Relaxed structures: F-43m AlSb(110) on Pm-3m Ca3SnO(110)

4 cells of AlSb(110) on 3 of Ca3SnO(110), with [1-10] along [1-11]; the film is strained by −4.5% and −4.5% in the plane and +3.3% along its normal. The learned potential PET-MAD placed the film on the substrate, for up to three pairs of terminations. DFT then relaxed up to 6 Å on each side of the interface, with the rest of the substrate held and the rest of the film rigid, and the same atoms of each slab alone.

The interface (44 Al, 63 Ca, 21 O, 44 Sb and 21 Sn atoms), relaxed in r2SCAN+rVV10:
193
Lattice="4.8088 6.8006 0 -9.6175 6.8006 0 0 0 61.44" pbc="T T F"
Ca -7.22 5.445 6.884
Ca -2.411 5.445 6.884
Ca 2.397 5.445 6.884
Ca -0.003 3.309 8.194
O -2.411 3.603 8.238
O 2.398 3.603 8.238
Ca -4.812 10.11 8.194
Ca -0.003 10.11 8.194
O -2.411 10.403 8.238
Sn -4.813 6.731 8.289
Sn -0.004 6.731 8.289
Sn -4.813 13.532 8.289
Ca -7.214 8.42 9.726
Ca -2.405 8.42 9.726
Ca 2.404 8.42 9.726
Ca -2.405 5.021 10.068
Ca 2.404 5.021 10.068
Ca -2.405 11.822 10.068
Ca -0.001 0.031 11.631
Sn -0.003 3.364 11.648
Ca -4.81 6.832 11.631
Ca -0.001 6.832 11.631
Sn -4.811 10.164 11.648
Sn -0.003 10.164 11.648
O -7.216 6.799 11.661
O -2.407 6.799 11.661
O 2.401 6.799 11.661
Ca -2.404 1.7 13.32
Ca -7.213 5.1 13.32
Ca -2.404 5.101 13.32
Ca 2.404 5.1 13.32
Ca -7.213 8.501 13.32
Ca -2.404 8.501 13.32
Sn 0 0 15.02
Ca -4.809 3.4 15.02
O -2.404 3.4 15.02
Ca 0 3.4 15.02
O 2.404 3.4 15.02
Sn -4.809 6.801 15.02
Sn 0 6.801 15.02
Ca -4.809 10.201 15.02
O -2.404 10.201 15.02
Ca -2.404 1.7 16.72
Ca -7.213 5.1 16.72
Ca -2.404 5.101 16.72
Ca 2.404 5.1 16.72
Ca -7.213 8.501 16.72
Ca -2.404 8.501 16.72
Ca 0 0 18.42
Sn -4.809 3.4 18.42
Sn 0 3.4 18.42
O -7.213 6.801 18.42
Ca -4.809 6.801 18.42
O -2.404 6.801 18.42
Ca 0 6.801 18.42
O 2.404 6.801 18.42
Sn -4.809 10.201 18.42
Ca -2.404 1.7 20.12
Ca -7.213 5.101 20.12
Ca -2.404 5.101 20.12
Ca 2.404 5.1 20.12
Ca -7.213 8.501 20.12
Ca -2.404 8.501 20.12
Sn 0 0 21.82
Ca -4.809 3.4 21.82
O -2.404 3.4 21.82
Ca 0 3.4 21.82
O 2.404 3.4 21.82
Sn -4.809 6.801 21.82
Sn 0 6.801 21.82
Ca -4.809 10.201 21.82
O -2.404 10.201 21.82
Ca -2.404 1.7 23.52
Ca -7.213 5.1 23.52
Ca -2.404 5.101 23.52
Ca 2.404 5.1 23.52
Ca -7.213 8.501 23.52
Ca -2.404 8.501 23.52
Sn -4.8 10.21 25.125
Ca -0.031 0.026 25.202
Sn -4.769 3.393 25.191
Sn -0.014 3.371 25.226
O -7.206 6.812 25.193
Ca -4.788 6.84 25.172
O -2.37 6.766 25.166
Ca 0.023 6.775 25.169
O 2.366 6.792 25.199
Ca -2.391 4.967 26.935
Ca 2.34 5.035 26.89
Ca -7.089 5.079 26.867
Ca -2.275 8.384 26.891
Ca -7.188 8.459 27.042
Ca 2.315 8.478 27.158
O -2.328 10.135 28.159
Ca -4.502 10.134 28.319
O 2.38 3.43 28.4
Sn -4.678 6.632 28.443
Sn -4.917 13.419 28.455
O -2.415 3.481 28.647
Sn -0.093 6.665 28.696
Ca 0.024 3.216 28.793
Ca -0.226 10.038 28.875
Ca 2.972 4.37 30.316
Ca -2.51 4.98 30.364
Sb -5.184 8.347 30.656
Ca -7.897 6.762 30.948
Sb 3.274 7.421 31.166
Al 0.62 6.628 31.313
Sb -1.267 11.033 31.672
Sb 0.514 3.953 31.875
Al -3.393 9.426 32.419
Al -5.249 6.643 32.738
Al -1.406 2.545 32.98
Sb -0.241 7.526 33.789
Al 4.368 6.928 33.885
Al -2.929 7.18 33.897
Sb -5.1 11.046 33.865
Al 2.025 3.389 34.023
Al -0.404 10.138 34.023
Sb -2.822 4.397 34.12
Sb -7.46 7.575 34.073
Al 0.761 6.787 36.205
Al -4.11 10.232 36.245
Al -1.607 3.386 36.283
Sb 0.88 4.184 36.276
Al -6.394 6.727 36.343
Sb -3.937 7.622 36.318
Sb 3.266 7.559 36.269
Sb -1.591 10.92 36.269
Al 1.992 3.383 38.539
Sb -2.75 4.184 38.538
Al -2.817 6.783 38.539
Al 4.396 6.783 38.539
Sb -7.559 7.585 38.538
Sb -0.346 7.584 38.538
Al -0.413 10.183 38.539
Sb -5.154 10.985 38.538
Al -1.615 3.383 40.791
Sb 0.857 4.184 40.79
Al -6.424 6.783 40.791
Al 0.79 6.783 40.791
Sb -3.952 7.585 40.79
Sb 3.261 7.584 40.79
Al -4.019 10.183 40.791
Sb -1.548 10.985 40.79
Al 1.992 3.383 43.043
Sb -2.75 4.184 43.042
Al -2.817 6.783 43.043
Al 4.396 6.783 43.043
Sb -7.559 7.585 43.042
Sb -0.346 7.584 43.042
Al -0.413 10.183 43.043
Sb -5.154 10.985 43.042
Al -1.615 3.383 45.295
Sb 0.857 4.184 45.295
Al -6.424 6.783 45.295
Al 0.79 6.783 45.295
Sb -3.952 7.585 45.295
Sb 3.261 7.584 45.295
Al -4.019 10.183 45.295
Sb -1.548 10.985 45.295
Al 1.992 3.383 47.547
Sb -2.75 4.184 47.547
Al -2.817 6.783 47.547
Al 4.396 6.783 47.547
Sb -7.559 7.585 47.547
Sb -0.346 7.584 47.547
Al -0.413 10.183 47.547
Sb -5.154 10.985 47.547
Al -1.591 3.367 49.755
Sb 0.886 4.167 49.832
Al -6.4 6.768 49.755
Al 0.813 6.767 49.755
Sb -3.922 7.567 49.832
Sb 3.291 7.567 49.832
Al -3.995 10.168 49.755
Sb -1.518 10.967 49.832
Sb -2.751 4.185 51.974
Sb -7.56 7.585 51.974
Sb -0.347 7.585 51.974
Sb -5.156 10.985 51.974
Al 1.968 3.398 52.17
Al -2.84 6.798 52.17
Al 4.373 6.798 52.17
Al -0.436 10.198 52.17
Al -1.179 3.063 53.73
Al -5.987 6.463 53.73
Al 1.226 6.463 53.73
Al -3.583 9.863 53.73
Sb 1.063 4.029 54.608
Sb -3.746 7.429 54.608
Sb 3.467 7.429 54.608
Sb -1.341 10.83 54.608

The strained slab of F-43m AlSb(110) alone (44 Al and 44 Sb atoms), relaxed in r2SCAN+rVV10:
88
Lattice="4.8088 6.8006 0 -9.6175 6.8006 0 0 0 38.4" pbc="T T F"
Sb 1.074 4.057 7.613
Sb -3.734 7.457 7.613
Sb 3.479 7.457 7.613
Sb -1.33 10.858 7.613
Al -1.184 3.104 8.476
Al -5.993 6.504 8.476
Al 1.22 6.504 8.476
Al -3.588 9.904 8.476
Al 1.974 3.423 10.062
Al -2.835 6.823 10.062
Al 4.378 6.823 10.062
Al -0.431 10.224 10.062
Sb -2.747 4.211 10.255
Sb -7.556 7.612 10.255
Sb -0.343 7.611 10.254
Sb -5.152 11.012 10.254
Sb 0.897 4.186 12.401
Sb -3.912 7.586 12.401
Sb 3.301 7.586 12.401
Sb -1.508 10.986 12.401
Al -1.586 3.391 12.483
Al -6.394 6.791 12.483
Al 0.819 6.791 12.483
Al -3.99 10.191 12.483
Al 2 3.407 14.696
Sb -2.742 4.208 14.695
Al -2.809 6.807 14.696
Al 4.404 6.807 14.696
Sb -7.551 7.609 14.695
Sb -0.338 7.608 14.695
Al -0.405 10.207 14.696
Sb -5.146 11.009 14.695
Al -1.607 3.407 16.948
Sb 0.864 4.208 16.948
Al -6.416 6.807 16.948
Al 0.797 6.807 16.948
Sb -3.944 7.609 16.948
Sb 3.269 7.608 16.948
Al -4.011 10.207 16.948
Sb -1.54 11.009 16.948
Al 2 3.407 19.201
Sb -2.742 4.208 19.2
Al -2.809 6.807 19.201
Al 4.404 6.807 19.201
Sb -7.551 7.609 19.2
Sb -0.338 7.608 19.2
Al -0.405 10.207 19.201
Sb -5.146 11.009 19.2
Al -1.607 3.407 21.453
Sb 0.864 4.208 21.452
Al -6.416 6.807 21.453
Al 0.797 6.807 21.453
Sb -3.944 7.609 21.452
Sb 3.269 7.608 21.452
Al -4.011 10.207 21.453
Sb -1.54 11.009 21.452
Al 2 3.407 23.705
Sb -2.742 4.208 23.704
Al -2.809 6.807 23.705
Al 4.404 6.807 23.705
Sb -7.551 7.609 23.704
Sb -0.338 7.608 23.704
Al -0.405 10.207 23.705
Sb -5.146 11.009 23.704
Al -1.583 3.391 25.912
Al -6.392 6.792 25.912
Al 0.821 6.791 25.912
Al -3.987 10.192 25.912
Sb 0.894 4.191 25.989
Sb -3.914 7.591 25.989
Sb 3.299 7.591 25.989
Sb -1.51 10.991 25.989
Sb -2.744 4.209 28.131
Sb -7.552 7.609 28.131
Sb -0.339 7.609 28.131
Sb -5.148 11.009 28.131
Al 1.976 3.422 28.328
Al -2.833 6.822 28.328
Al 4.381 6.822 28.328
Al -0.428 10.222 28.328
Al -1.171 3.087 29.888
Al -5.979 6.487 29.888
Al 1.234 6.487 29.888
Al -3.575 9.887 29.888
Sb 1.071 4.053 30.765
Sb -3.738 7.453 30.765
Sb 3.475 7.453 30.765
Sb -1.333 10.854 30.765
